Relaxed point defects in TiHfSi4O12 (C2)

Each is one defect in a periodic cell, named by the atoms that it adds and removes. Nearby atoms may have rearranged, and its site needn't be the most stable one. Unless it was free, the lattice is the bulk crystal's, which may come from another functional.

One interstitial Si atom (Hf4O48Si17Ti4, charge +3, atomic moments summing to 0.9 μB), loosely relaxed in r2SCAN:
73
Lattice="-9.747 0 -0.0331 -1.8178 8.9295 5.0278 1.8178 8.9295 -5.0278" pbc="T T T"
O 0.423 8.438 -4.601
O -2.057 9.072 -4.035
O -4.974 9.283 -3.521
O -7.551 9.589 -3.112
O -7.389 6.68 -2.763
Si -6.97 5.155 -2.569
Hf 0.891 7.969 -2.617
Si -1.18 5.366 -2.451
Si -2.059 9.549 -2.497
O -0.706 6.869 -2.446
Si -6.073 9.706 -2.42
O -2.701 11.025 -2.44
Hf -3.881 12.528 -2.417
O -5.397 4.975 -2.016
O -0.512 9.53 -1.905
O -5.962 11.313 -1.881
O -5.254 14.117 -1.895
O -7.692 13.376 -1.661
O -7.847 4.364 -1.489
O -2.947 8.62 -1.509
O -5.932 8.858 -1.066
O -0.775 13.294 -1.099
O -1.129 4.693 -1.006
Si -7.052 12.143 -0.859
O -3.517 3.781 -0.637
O -8.371 8.174 -0.61
O -8.501 11.359 -0.465
O -3.564 12.732 -0.406
O -3.514 15.815 -0.358
O -8.369 2.247 -0.068
O -3.497 6.495 -0.11
Si -2.941 17.347 -0.147
Ti 0.001 1.063 -0.003
O -1.371 2.252 0.028
Si -7.766 3.751 -0.019
Si -1.978 3.755 -0.019
Ti -4.874 5.327 -0.019
Si -6.844 8.014 -0.012
Si -2.903 8.013 -0.024
Ti 0 9.587 0
Si 0.001 12.451 -0.003
Ti -4.873 14.679 -0.019
O -6.251 6.496 0.073
Si -6.805 17.346 0.111
O -6.232 15.814 0.322
O -1.243 11.36 0.43
O -6.179 12.73 0.369
O -6.226 3.781 0.599
O -1.377 8.174 0.575
Si -2.692 12.143 0.822
O -8.616 4.688 0.968
O -3.816 8.855 1.031
O -8.973 13.3 1.057
O -1.897 4.368 1.45
O -6.8 8.621 1.473
O -2.052 13.376 1.623
O -3.784 11.311 1.842
O -9.235 9.531 1.87
O -4.49 14.116 1.856
O -4.35 4.975 1.978
Si -8.564 5.364 2.412
O -9.039 6.866 2.403
Si -3.674 9.705 2.383
O -7.047 11.026 2.406
Hf -5.865 12.528 2.381
Si -2.777 5.155 2.53
Si -7.687 9.55 2.461
Hf -10.635 7.966 2.582
O -2.357 6.679 2.73
O -2.196 9.587 3.075
O -4.772 9.285 3.486
O -7.688 9.071 3.999
O -10.169 8.436 4.565

O in place of one Hf atom (Hf3O49Si16Ti4, charge -2), loosely relaxed in r2SCAN:
72
Lattice="-9.747 0 -0.0331 -1.8178 8.9295 5.0278 1.8178 8.9295 -5.0278" pbc="T T T"
O 0.425 8.316 -4.535
O -2.033 9.039 -4.04
O -4.946 8.935 -3.528
O -7.478 9.603 -3.112
O -7.358 6.758 -2.699
O -2.477 11.258 -2.725
Si -1.985 9.729 -2.571
Si -6.88 5.246 -2.541
Si -1.064 5.23 -2.509
Hf 0.899 8.079 -2.522
Si -5.954 9.716 -2.524
Hf -3.955 12.501 -2.527
O -0.574 6.739 -2.368
O -5.429 11.238 -2.382
O -0.468 9.607 -1.976
O -5.343 5.109 -1.909
O -5.401 14.067 -1.895
O -3.04 8.987 -1.576
O -7.85 4.499 -1.479
O -7.888 13.229 -1.495
O -1.047 4.465 -1.088
O -1.057 13.349 -1.06
O -5.916 9.049 -1.042
O -3.494 3.872 -0.539
O -8.369 8.317 -0.536
O -3.536 12.85 -0.527
O -3.448 6.711 -0.286
Ti -9.654 0.902 -0.219
O -8.321 2.247 -0.21
O -8.402 11.079 -0.163
O -3.559 15.651 -0.177
Si -7.797 3.758 -0.05
Si -2.865 8.252 -0.14
Si -2.926 17.167 -0.07
Si -1.936 3.631 -0.007
Ti -4.819 5.55 -0.039
Si -6.834 8.249 0.023
Si -7.842 12.563 -0.016
Si -2 12.626 0.049
Ti -4.932 14.467 0.033
Si -6.93 17.147 0.05
O -1.401 2.14 0.147
O -6.19 6.739 0.151
O -1.317 8.382 0.218
Ti -0.118 9.822 0.171
O -1.492 11.113 0.22
O -6.317 15.619 0.233
O -6.253 3.964 0.525
O -6.285 12.794 0.52
O -8.727 4.549 1.04
O -3.784 8.91 1.021
O -8.719 13.412 1.063
O -1.863 4.342 1.448
O -6.811 8.88 1.502
O -1.924 13.394 1.46
O -4.31 5.17 1.896
O -9.298 9.648 1.873
O -4.425 14.033 1.895
O -0.848 6.826 1.958
O -4.354 11.149 2.257
Si -8.754 5.114 2.54
Si -2.768 5.1 2.519
Si -7.822 9.651 2.528
Si -3.77 9.656 2.456
Hf -5.804 12.411 2.505
O -9.308 6.686 2.596
O -7.263 11.153 2.735
O -2.011 6.549 2.867
O -2.296 9.685 3.106
O -4.767 8.857 3.474
O -7.795 8.909 3.962
O -10.287 8.377 4.672

O in place of one Hf atom (Hf3O49Si16Ti4, charge -4), loosely relaxed in r2SCAN:
72
Lattice="-9.747 0 -0.0331 -1.8178 8.9295 5.0278 1.8178 8.9295 -5.0278" pbc="T T T"
O 0.452 8.377 -4.516
O -1.992 8.906 -3.99
O -4.931 8.816 -3.55
O -7.438 9.552 -3.103
O -7.35 6.719 -2.703
O -2.497 11.122 -2.709
Si -6.856 5.208 -2.561
Hf -8.823 8.061 -2.556
Hf -3.94 12.422 -2.551
Si -1.029 5.205 -2.545
Si -5.907 9.61 -2.528
Si -1.974 9.614 -2.541
O -0.535 6.715 -2.39
O -5.383 11.12 -2.369
O -5.321 5.079 -1.942
O -0.447 9.551 -1.948
O -5.284 13.955 -1.893
O -7.822 4.454 -1.499
O -2.97 8.854 -1.502
O -7.794 13.501 -1.512
O -1.015 4.474 -1.107
O -5.874 8.918 -1.059
O -0.952 13.31 -1.144
O -3.45 3.865 -0.581
O -3.446 12.82 -0.567
O -8.331 8.325 -0.549
O -8.385 11.173 -0.323
Ti -9.652 0.919 -0.181
O -8.311 2.23 -0.214
O -3.437 6.661 -0.201
O -3.578 15.66 -0.223
Si -7.81 12.656 -0.137
Si -2.874 17.139 -0.117
Si -7.788 3.743 -0.043
Ti -4.805 5.464 -0.029
Si -6.812 8.166 0.035
Si -2.791 8.175 -0.023
Si -1.901 12.643 -0.018
Ti -4.903 14.426 -0.048
Si -6.92 17.096 -0.024
Si -1.905 3.726 0.057
O -1.328 2.246 0.248
O -6.206 6.653 0.157
Ti -0.059 9.839 0.151
O -1.424 11.121 0.207
O -6.306 15.574 0.151
O -1.244 8.37 0.333
O -6.226 3.858 0.48
O -6.258 12.794 0.479
O -8.69 13.404 1.031
O -8.665 4.524 1.061
O -3.757 8.891 1.069
O -1.928 4.543 1.439
O -1.867 13.4 1.416
O -6.732 8.882 1.472
O -4.379 4.992 1.794
O -9.204 9.766 1.833
O -4.379 14.02 1.858
O -4.279 11.197 2.15
O -8.796 6.917 2.324
Si -2.886 5.344 2.549
Si -8.637 5.39 2.468
O -2.157 6.831 2.514
Si -7.75 9.617 2.515
Si -3.772 9.698 2.471
Hf -5.759 12.415 2.458
O -7.152 11.115 2.713
O -2.315 9.738 3.154
O -3.504 6.794 3.314
O -4.833 9.095 3.563
O -7.762 8.968 3.989
O -10.279 8.39 4.64

O in place of one Hf atom (Hf3O49Si16Ti4, charge -6), loosely relaxed in r2SCAN:
72
Lattice="-9.747 0 -0.0331 -1.8178 8.9295 5.0278 1.8178 8.9295 -5.0278" pbc="T T T"
O -1.673 8.752 -4.144
O -4.925 8.802 -3.818
O -7.41 9.548 -3.194
O -2.505 11.038 -2.89
O -7.313 6.77 -2.789
Si -1.896 9.544 -2.784
Hf 0.902 8.073 -2.66
Si -5.825 9.561 -2.743
Si -6.895 5.267 -2.472
O -5.34 11.077 -2.473
Hf -3.926 12.426 -2.494
Si -1.053 5.144 -2.429
O -0.439 6.622 -2.344
O -0.409 9.56 -2.006
O -5.38 5.104 -1.846
O -5.117 13.897 -1.764
O -2.878 8.778 -1.679
O -7.855 13.495 -1.378
O -7.936 4.727 -1.344
O -5.786 8.885 -1.241
O -0.99 13.433 -0.959
O -1.125 4.478 -0.944
O -8.274 8.357 -0.644
O -3.574 3.868 -0.498
O -3.41 12.57 -0.487
Si -2.54 16.759 -0.493
Si -6.866 16.937 -0.4
O -8.352 11.162 -0.297
Ti -9.645 1.013 -0.23
O -3.425 6.695 -0.161
Si -2.763 8.209 -0.161
Si -6.738 8.264 -0.098
Ti -4.924 14.359 -0.054
O -3.506 15.477 -0.114
O -8.56 2.588 -0.025
Ti -9.75 9.802 0.042
Si -7.842 12.65 -0.024
Ti -4.826 5.511 0.094
Si -1.892 12.591 0.079
O -1.494 2.14 0.207
Si -2.048 3.634 0.162
Si -8.009 4.094 0.164
O -6.188 6.764 0.18
O -1.314 11.092 0.218
O -1.218 8.337 0.254
O -6.282 15.53 0.288
O -1.153 17.204 0.364
O -6.421 4.096 0.635
O -6.297 12.785 0.551
O -3.662 9.035 0.921
O -8.902 5.047 1.169
O -8.743 13.33 1.181
O -6.662 9.042 1.318
O -2.149 4.249 1.618
O -1.923 13.231 1.575
O -9.147 9.646 1.766
O -4.379 5.096 1.873
O -4.391 13.989 1.985
O -4.385 11.195 2.18
O -1.354 6.271 2.424
Si -7.677 9.68 2.437
Si -3.747 9.729 2.395
Si -9.567 5.759 2.539
Hf -5.787 12.488 2.523
Si -2.809 5.491 2.713
O -7.242 11.21 2.676
O -8.792 7.056 3.047
O -2.29 9.881 3.061
O -3.492 6.878 3.35
O -4.755 8.977 3.417
O -7.592 9.003 3.887
O -10.193 8.659 4.455

O in place of one Hf atom (Hf3O49Si16Ti4, charge -1, atomic moments summing to 0.9 μB), loosely relaxed in r2SCAN:
72
Lattice="-9.747 0 -0.0331 -1.8178 8.9295 5.0278 1.8178 8.9295 -5.0278" pbc="T T T"
O 0.428 8.305 -4.515
O -2.029 9.035 -3.993
O -4.931 8.972 -3.511
O -7.485 9.598 -3.1
O -7.349 6.762 -2.657
O -2.501 11.24 -2.663
Si -6.881 5.246 -2.53
Si -1.068 5.228 -2.49
Hf 0.909 8.06 -2.513
Si -5.966 9.731 -2.511
Si -1.986 9.72 -2.529
Hf -3.979 12.498 -2.515
O -5.473 11.265 -2.36
O -0.573 6.736 -2.33
O -5.341 5.103 -1.907
O -0.474 9.586 -1.907
O -5.403 14.129 -1.921
O -7.848 4.47 -1.489
O -2.992 8.943 -1.503
O -7.896 13.358 -1.494
O -1.063 4.455 -1.072
O -5.899 9.059 -1.031
O -1.049 13.427 -1.038
O -3.509 3.843 -0.543
O -8.359 8.359 -0.527
O -3.528 12.87 -0.529
O -8.463 17.285 -0.34
Ti -9.654 0.88 -0.205
O -8.322 2.219 -0.208
O -3.432 6.649 -0.238
O -8.386 11.158 -0.212
O -3.554 15.663 -0.158
Si -7.796 3.729 -0.063
Si -2.898 8.187 -0.08
Si -1.953 3.591 -0.017
Ti -4.853 5.512 -0.041
Si -6.819 8.254 0.028
Si -7.827 12.652 -0.033
Ti -4.924 14.491 0.043
Si -2.927 17.179 -0.04
O -1.412 2.103 0.135
O -6.192 6.735 0.144
Ti -9.77 9.931 0.107
Si -1.995 12.657 0.055
Si -6.922 17.169 0.074
O -1.454 11.141 0.198
O -6.313 15.639 0.238
O -1.299 8.324 0.258
O -6.257 3.946 0.526
O -6.274 12.825 0.502
O -8.73 4.529 1.023
O -3.785 8.865 1.074
O -8.721 13.453 1.054
O -1.896 4.264 1.463
O -6.799 8.875 1.512
O -1.924 13.397 1.478
O -0.89 6.616 1.725
O -9.279 9.67 1.839
O -4.337 5.152 1.902
O -4.426 14.042 1.901
O -4.344 11.146 2.25
O -9.381 6.734 2.361
Si -8.735 5.145 2.496
Si -2.806 5.059 2.495
Si -7.806 9.657 2.529
Si -3.775 9.656 2.491
Hf -5.793 12.411 2.494
O -1.985 6.555 2.692
O -7.267 11.166 2.711
O -2.288 9.648 3.113
O -4.782 8.879 3.511
O -7.805 8.915 3.959

O in place of one Hf atom (Hf3O49Si16Ti4, charge -3, atomic moments summing to 0.9 μB), loosely relaxed in r2SCAN:
72
Lattice="-9.747 0 -0.0331 -1.8178 8.9295 5.0278 1.8178 8.9295 -5.0278" pbc="T T T"
O 0.416 8.374 -4.505
O -2.05 8.986 -3.983
O -4.946 8.839 -3.533
O -7.451 9.566 -3.102
O -7.359 6.729 -2.695
O -2.468 11.203 -2.694
Si -6.859 5.22 -2.562
Si -1.025 5.218 -2.554
Hf -3.949 12.466 -2.553
Hf -8.83 8.068 -2.543
Si -5.923 9.645 -2.519
Si -1.981 9.683 -2.523
O -0.554 6.731 -2.382
O -5.384 11.156 -2.381
O -5.319 5.101 -1.941
O -0.459 9.563 -1.942
O -5.315 14.007 -1.91
O -7.814 4.444 -1.507
O -3.006 8.94 -1.502
O -7.815 13.38 -1.524
O -1.013 4.459 -1.129
O -0.937 13.298 -1.133
O -5.891 8.98 -1.036
O -3.457 3.877 -0.584
O -3.443 12.86 -0.574
O -8.351 8.321 -0.535
O -8.383 11.131 -0.258
Ti -9.646 0.908 -0.195
O -8.292 2.211 -0.216
O -3.428 6.682 -0.231
O -3.537 15.683 -0.227
Si -7.773 3.727 -0.059
Ti -4.806 5.499 -0.052
Si -2.822 8.213 -0.057
Si -7.81 12.614 -0.105
Si -2.93 17.199 -0.059
Si -1.905 3.675 -0.001
Si -6.823 8.196 0.035
Si -1.907 12.638 -0.008
Ti -4.887 14.453 -0.045
Si -6.927 17.105 0.007
O -6.197 6.683 0.146
O -1.355 2.191 0.181
Ti -0.075 9.831 0.177
O -1.452 11.113 0.213
O -6.287 15.589 0.167
O -1.277 8.375 0.321
O -6.213 3.891 0.479
O -6.25 12.793 0.472
O -8.662 4.504 1.044
O -8.679 13.42 1.027
O -3.77 8.872 1.084
O -1.895 4.429 1.42
O -1.858 13.423 1.406
O -6.777 8.849 1.504
O -4.341 5.073 1.82
O -4.376 14.03 1.844
O -9.241 9.741 1.865
O -4.295 11.182 2.188
O -1.931 6.71 2.449
O -9.038 6.816 2.374
Si -2.812 5.218 2.511
Si -8.689 5.294 2.477
Si -7.776 9.64 2.525
Si -3.767 9.688 2.482
Hf -5.763 12.431 2.451
O -7.171 11.13 2.711
O -2.298 9.703 3.135
O -3.117 6.815 3.246
O -4.814 9.018 3.543
O -7.787 8.955 3.984
O -10.292 8.364 4.661

O in place of one Hf atom (Hf3O49Si16Ti4, charge -5, atomic moments summing to 0.8 μB), loosely relaxed in r2SCAN:
72
Lattice="-9.747 0 -0.0331 -1.8178 8.9295 5.0278 1.8178 8.9295 -5.0278" pbc="T T T"
O 0.479 8.323 -4.569
O -1.97 8.974 -4.029
O -4.972 8.805 -3.785
O -7.451 9.556 -3.176
O -7.325 6.745 -2.778
Si -5.86 9.58 -2.717
O -2.498 11.148 -2.659
Hf -8.81 8.057 -2.607
Si -1.97 9.649 -2.565
Si -6.873 5.238 -2.511
Si -1.008 5.154 -2.463
O -5.371 11.103 -2.462
Hf -3.982 12.482 -2.478
O -0.463 6.653 -2.318
O -0.441 9.532 -1.968
O -5.355 5.107 -1.879
O -5.093 14.015 -1.781
O -2.945 8.81 -1.562
O -7.902 4.641 -1.401
O -7.783 13.42 -1.444
O -5.84 8.923 -1.206
O -1.074 4.423 -1.007
O -0.954 13.43 -1.041
O -3.548 3.866 -0.565
O -8.299 8.33 -0.582
O -3.405 12.706 -0.473
Si -6.895 16.923 -0.386
O -8.331 11.131 -0.274
Ti -9.649 0.975 -0.222
O -3.412 15.631 -0.197
O -3.406 6.656 -0.143
Si -2.796 8.184 -0.064
Si -6.747 8.257 -0.055
Si -7.788 12.62 -0.06
Ti -4.833 14.424 -0.071
Si -2.878 17.15 -0.116
O -8.578 2.546 -0.036
Si -2.028 3.558 0.036
Si -1.861 12.641 0.033
O -1.539 2.047 0.082
Si -7.979 4.045 0.119
Ti -4.826 5.487 0.052
Ti -9.77 9.814 0.095
O -6.161 6.756 0.175
O -1.324 11.125 0.198
O -1.252 8.363 0.329
O -6.183 15.571 0.308
O -6.237 12.788 0.495
O -6.397 4.052 0.6
O -3.746 8.988 0.979
O -8.815 5.038 1.13
O -8.685 13.357 1.113
O -6.694 9.002 1.376
O -2.087 4.071 1.533
O -1.844 13.312 1.519
O -4.344 4.997 1.826
O -9.182 9.681 1.816
O -4.339 13.999 1.933
O -4.358 11.18 2.221
O -1.271 6.131 2.285
Si -3.757 9.697 2.443
Si -2.707 5.291 2.517
Si -9.471 5.71 2.513
Si -7.701 9.703 2.461
Hf -5.764 12.493 2.457
O -7.222 11.224 2.656
O -3.29 6.833 2.873
O -8.808 7.043 3.09
O -2.279 9.768 3.063
O -4.781 8.971 3.482
O -7.657 9.041 3.923
O -10.269 8.538 4.521

O in place of one Hf atom (Hf3O49Si16Ti4, charge +1, atomic moments summing to 0.8 μB), loosely relaxed in r2SCAN:
72
Lattice="-9.747 0 -0.0331 -1.8178 8.9295 5.0278 1.8178 8.9295 -5.0278" pbc="T T T"
O 0.456 8.342 -4.497
O -2.019 9.026 -3.989
O -4.927 8.951 -3.516
O -7.457 9.587 -3.094
O -2.472 11.244 -2.678
Si -1.065 5.251 -2.557
O -7.381 6.748 -2.632
Si -6.908 5.232 -2.515
Hf 0.884 8.033 -2.478
Si -5.922 9.711 -2.481
Si -1.995 9.716 -2.533
Hf -3.962 12.488 -2.517
O -0.62 6.768 -2.337
O -5.452 11.246 -2.348
O -5.431 14.106 -1.954
O -5.363 5.118 -1.899
O -0.49 9.57 -1.877
O -7.853 4.418 -1.487
O -3.024 8.958 -1.516
O -7.96 13.447 -1.477
O -1.01 4.459 -1.147
O -0.987 13.33 -1.077
O -5.874 9.025 -1.016
O -3.49 3.874 -0.57
O -3.507 12.88 -0.553
O -8.361 8.386 -0.524
O -8.427 17.248 -0.363
O -8.367 11.198 -0.251
O -8.235 2.14 -0.168
O -3.471 6.662 -0.249
O -3.513 15.656 -0.173
Ti -9.525 0.826 -0.056
Si -7.752 3.68 -0.07
Si -1.938 3.689 -0.096
Si -2.943 8.182 -0.125
Ti -4.891 5.513 -0.043
Si -6.827 8.252 0.041
Si -1.979 12.648 0.038
Si -7.836 12.703 -0.03
Ti -4.892 14.485 0.01
Si -2.906 17.172 -0.027
O -1.385 2.146 0.078
Ti -9.725 10.006 0.069
Si -6.853 17.158 0.068
O -6.224 6.724 0.176
O -1.286 8.251 0.191
O -1.459 11.126 0.218
O -6.288 15.63 0.203
O -6.227 3.937 0.518
O -6.28 12.859 0.47
O -8.736 4.406 1.02
O -8.74 13.456 1.065
O -3.594 8.859 1.169
O -1.798 4.314 1.403
O -1.891 13.455 1.421
O -6.788 8.912 1.505
O -9.296 9.666 1.809
O -4.288 5.131 1.884
O -4.423 14.044 1.863
O -9.467 6.607 2.054
O -4.407 11.16 2.194
O -0.91 7.221 2.427
Si -2.779 4.972 2.471
Si -8.753 5.053 2.47
Si -7.817 9.687 2.508
Si -3.826 9.715 2.52
Hf -5.831 12.457 2.467
O -7.301 11.201 2.696
O -2.076 6.553 2.783
O -2.368 9.919 3.268
O -4.774 8.889 3.526
O -7.809 8.929 3.931

O in place of one Ti atom (Hf4O49Si16Ti3, charge +2, atomic moments summing to 1.7 μB), loosely relaxed in r2SCAN:
72
Lattice="-9.747 0 -0.0331 -1.8178 8.9295 5.0278 1.8178 8.9295 -5.0278" pbc="T T T"
O -2.047 8.857 -4.001
O -5.036 8.867 -3.62
O -7.489 9.585 -3.016
O -2.466 11.137 -2.774
O -7.227 6.799 -2.732
Si -1.006 5.201 -2.633
Si -6.828 5.267 -2.565
O -0.531 6.755 -2.551
Hf -8.702 8.086 -2.561
Si -1.991 9.618 -2.573
Hf -3.942 12.404 -2.561
Si -5.944 9.652 -2.532
O -5.444 11.167 -2.436
O -5.325 5.069 -1.887
O -0.467 9.511 -1.927
O -5.379 13.946 -1.909
O -7.897 4.637 -1.501
O -2.998 8.896 -1.528
O -7.887 13.314 -1.448
O -0.916 4.647 -1.102
O -5.889 8.955 -1.064
O -1.044 13.387 -1.115
O -3.497 12.716 -0.564
O -8.254 16.782 -0.599
O -3.407 3.923 -0.526
O -8.371 8.298 -0.514
O -8.573 2.446 -0.36
O -3.564 15.48 -0.32
O -3.492 6.685 -0.205
O -8.362 11.08 -0.169
Si -2.931 8.214 -0.076
Si -3.016 16.976 -0.08
O -0.001 1.812 -0.007
Si -7.864 4.032 -0.037
Si -1.885 4.031 0
Ti -4.878 5.53 -0.015
Si -6.819 8.211 0.038
Ti 0.002 9.902 -0.006
Si -7.805 12.598 -0.008
Si -1.941 12.598 -0.024
Ti -4.876 14.263 -0.018
Si -6.734 16.981 0.045
O -1.382 11.081 0.131
O -6.263 6.68 0.177
O -1.183 2.442 0.311
O -6.176 15.489 0.289
O -6.343 3.916 0.49
O -1.38 8.302 0.475
O -6.248 12.715 0.531
O -1.492 16.797 0.556
O -3.854 8.969 1.028
O -8.832 4.636 1.07
O -8.703 13.381 1.083
O -1.858 13.314 1.416
O -1.851 4.628 1.469
O -6.754 8.901 1.486
O -4.424 5.065 1.851
O -9.285 9.514 1.89
O -4.368 13.946 1.874
O -4.298 11.168 2.424
Si -2.922 5.263 2.528
O -9.215 6.75 2.507
Hf -1.036 8.076 2.517
Si -7.758 9.62 2.534
Si -3.811 9.649 2.504
Hf -5.807 12.406 2.527
Si -8.74 5.197 2.597
O -2.518 6.796 2.683
O -7.281 11.139 2.738
O -2.27 9.558 3.003
O -4.728 8.853 3.575
O -7.707 8.857 3.961

O in place of one Ti atom (Hf4O49Si16Ti3, charge -2), loosely relaxed in r2SCAN:
72
Lattice="-9.747 0 -0.0331 -1.8178 8.9295 5.0278 1.8178 8.9295 -5.0278" pbc="T T T"
O 0.421 8.115 -4.556
O -1.997 8.94 -4.02
O -4.978 8.883 -3.514
O -7.456 9.546 -2.801
O -7.263 6.77 -2.732
Hf -8.758 8.074 -2.702
O -2.495 11.143 -2.714
Si -6.842 5.257 -2.564
Si -1.027 5.271 -2.554
Si -1.982 9.626 -2.559
Hf -3.982 12.409 -2.539
O -0.557 6.765 -2.386
Si -5.926 9.607 -2.405
O -5.394 11.126 -2.272
O -5.325 5.08 -1.916
O -0.462 9.551 -1.918
O -5.353 14.006 -1.913
O -7.847 4.564 -1.504
O -2.953 8.847 -1.523
O -7.857 13.39 -1.483
O -1.017 4.609 -1.075
O -1.038 13.378 -1.095
O -5.802 8.878 -0.953
O -3.483 3.873 -0.566
O -8.375 8.318 -0.509
O -3.491 12.777 -0.55
O -8.335 17.009 -0.488
O -8.683 2.433 -0.426
O -3.524 15.594 -0.29
O -3.481 6.647 -0.21
O -8.383 11.125 -0.188
O -1.391 2.256 -0.083
Si -7.882 3.859 -0.068
Si -2.897 8.185 -0.05
Si -7.809 12.637 -0.06
Si -2.884 17.099 -0.09
Si -1.937 3.823 -0.029
Ti -4.87 5.492 -0.026
Ti -9.748 9.86 -0.022
Si -1.948 12.623 0.015
Ti -4.854 14.409 -0.025
Si -6.847 8.164 0.056
Si -6.851 17.084 0.077
O -6.276 6.622 0.199
O -1.38 11.11 0.16
O -6.188 15.589 0.252
O -9.787 2.118 0.489
O -6.333 3.826 0.49
O -1.361 8.329 0.501
O -6.257 12.775 0.488
O -3.899 8.903 0.989
O -8.749 4.566 1.066
O -8.704 13.405 1.054
O -1.897 13.362 1.447
O -1.893 4.406 1.463
O -6.793 8.825 1.527
O -4.401 5.045 1.85
O -9.284 9.549 1.899
O -4.385 14.007 1.865
O -4.336 11.152 2.249
O -9.165 6.778 2.332
Si -3.78 9.645 2.441
Si -2.872 5.188 2.498
Si -8.714 5.281 2.518
Si -7.765 9.625 2.544
Hf -5.779 12.411 2.46
O -2.421 6.7 2.639
Hf -0.985 8.073 2.689
O -7.259 11.147 2.668
O -2.261 9.562 2.887
O -4.769 8.91 3.509
O -7.757 8.964 4.017

O in place of one Ti atom (Hf4O49Si16Ti3, charge -4), loosely relaxed in r2SCAN:
72
Lattice="-9.747 0 -0.0331 -1.8178 8.9295 5.0278 1.8178 8.9295 -5.0278" pbc="T T T"
O 0.373 8.056 -4.527
O -2.076 8.811 -3.984
O -4.955 8.88 -3.505
O -7.483 9.538 -2.926
O -7.368 6.686 -2.697
Hf -8.768 8.073 -2.69
O -2.542 11.143 -2.72
Si -1.981 9.647 -2.598
Hf -3.965 12.464 -2.555
Si -6.884 5.183 -2.533
Si -1.022 5.22 -2.492
Si -5.963 9.692 -2.511
O -0.529 6.708 -2.254
O -5.406 11.193 -2.306
O -5.337 5.128 -1.946
O -0.471 9.549 -1.928
O -5.37 14.026 -1.93
O -7.806 4.387 -1.488
O -2.936 8.905 -1.51
O -7.83 13.341 -1.518
O -1.09 4.388 -1.129
O -1.007 13.42 -1.108
O -5.838 8.995 -1.021
O -3.501 4.065 -0.582
O -3.462 12.796 -0.554
O -8.367 8.368 -0.53
O -8.279 16.919 -0.519
O -3.519 15.577 -0.351
O -7.751 2.008 -0.214
O -3.476 6.738 -0.171
O -8.349 11.125 -0.191
Si -7.657 3.544 -0.083
Si -7.777 12.641 -0.07
Si -2.914 17.088 -0.096
Ti -4.845 5.513 -0.024
Si -6.819 8.24 0.012
Si -2.893 8.253 -0.041
Ti -9.733 9.876 -0.042
Si -1.919 12.673 0.004
Ti -4.87 14.424 -0.043
Si -1.946 3.615 0.064
O -1.337 11.161 0.148
Si -6.815 17.138 0.064
O -6.241 6.72 0.157
O -0.901 2.329 0.32
O -6.148 15.633 0.268
O -2.442 2.043 0.472
O -6.136 4.01 0.513
O -1.351 8.387 0.508
O -6.24 12.796 0.499
O -8.616 4.329 1.019
O -3.874 9.024 0.987
O -8.694 13.404 1.03
O -1.88 4.548 1.415
O -1.872 13.411 1.435
O -6.778 8.92 1.479
O -4.363 14.031 1.841
O -4.386 5.131 1.901
O -9.253 9.556 1.882
O -9.245 6.649 2.179
Si -8.715 5.166 2.392
O -4.32 11.188 2.353
Si -2.845 5.254 2.484
Si -7.743 9.684 2.542
Si -3.75 9.682 2.48
Hf -5.745 12.491 2.521
Hf -10.685 8.083 2.641
O -2.42 6.77 2.692
O -7.219 11.192 2.681
O -2.228 9.569 2.909
O -4.75 8.884 3.495
O -7.691 8.899 3.951

O in place of one Ti atom (Hf4O49Si16Ti3, charge +1, atomic moments summing to 2.6 μB), loosely relaxed in r2SCAN:
72
Lattice="-9.747 0 -0.0331 -1.8178 8.9295 5.0278 1.8178 8.9295 -5.0278" pbc="T T T"
O -2.031 8.866 -4.005
O -5.049 8.866 -3.615
O -7.491 9.599 -2.985
O -2.456 11.138 -2.772
O -7.207 6.806 -2.748
Si -1.008 5.202 -2.636
Si -6.82 5.277 -2.564
Hf -8.679 8.096 -2.572
Si -1.986 9.615 -2.569
Hf -3.948 12.382 -2.568
O -0.532 6.751 -2.546
Si -5.954 9.642 -2.507
O -5.427 11.152 -2.42
O -5.321 5.064 -1.887
O -0.464 9.504 -1.921
O -5.378 13.941 -1.905
O -7.889 4.666 -1.493
O -2.988 8.885 -1.53
O -7.886 13.308 -1.447
O -0.92 4.637 -1.112
O -1.045 13.38 -1.122
O -5.847 8.945 -1.043
O -3.493 12.714 -0.566
O -8.262 16.775 -0.603
O -3.403 3.902 -0.525
O -8.358 8.295 -0.517
O -8.606 2.492 -0.43
O -3.565 15.49 -0.317
O -3.487 6.674 -0.217
O -8.366 11.076 -0.161
Si -2.947 8.215 -0.07
Si -2.997 16.983 -0.08
O -9.745 1.841 -0.035
Si -7.869 4.027 -0.041
Si -1.88 4.023 0.004
Ti -4.874 5.529 -0.018
Si -6.8 8.216 0.035
Ti -0.001 9.884 -0.002
Si -7.809 12.591 -0.006
Si -1.938 12.593 -0.029
Ti -4.873 14.268 -0.017
Si -6.751 16.986 0.045
O -1.38 11.077 0.124
O -6.258 6.676 0.185
O -6.175 15.495 0.284
O -1.152 2.482 0.379
O -6.348 3.902 0.489
O -1.389 8.295 0.481
O -6.253 12.715 0.531
O -1.485 16.783 0.568
O -3.9 8.949 1.006
O -8.83 4.635 1.077
O -8.703 13.378 1.087
O -1.862 13.308 1.413
O -1.859 4.66 1.458
O -6.76 8.889 1.494
O -4.428 5.061 1.852
O -9.286 9.504 1.885
O -4.37 13.94 1.87
O -4.324 11.149 2.39
Si -2.927 5.275 2.526
O -9.216 6.749 2.509
Hf -1.069 8.095 2.536
Si -7.764 9.619 2.532
Si -3.797 9.639 2.474
Hf -5.801 12.384 2.532
Si -8.739 5.2 2.601
O -2.541 6.804 2.706
O -7.296 11.142 2.735
O -2.259 9.595 2.954
O -4.704 8.858 3.577
O -7.721 8.87 3.967
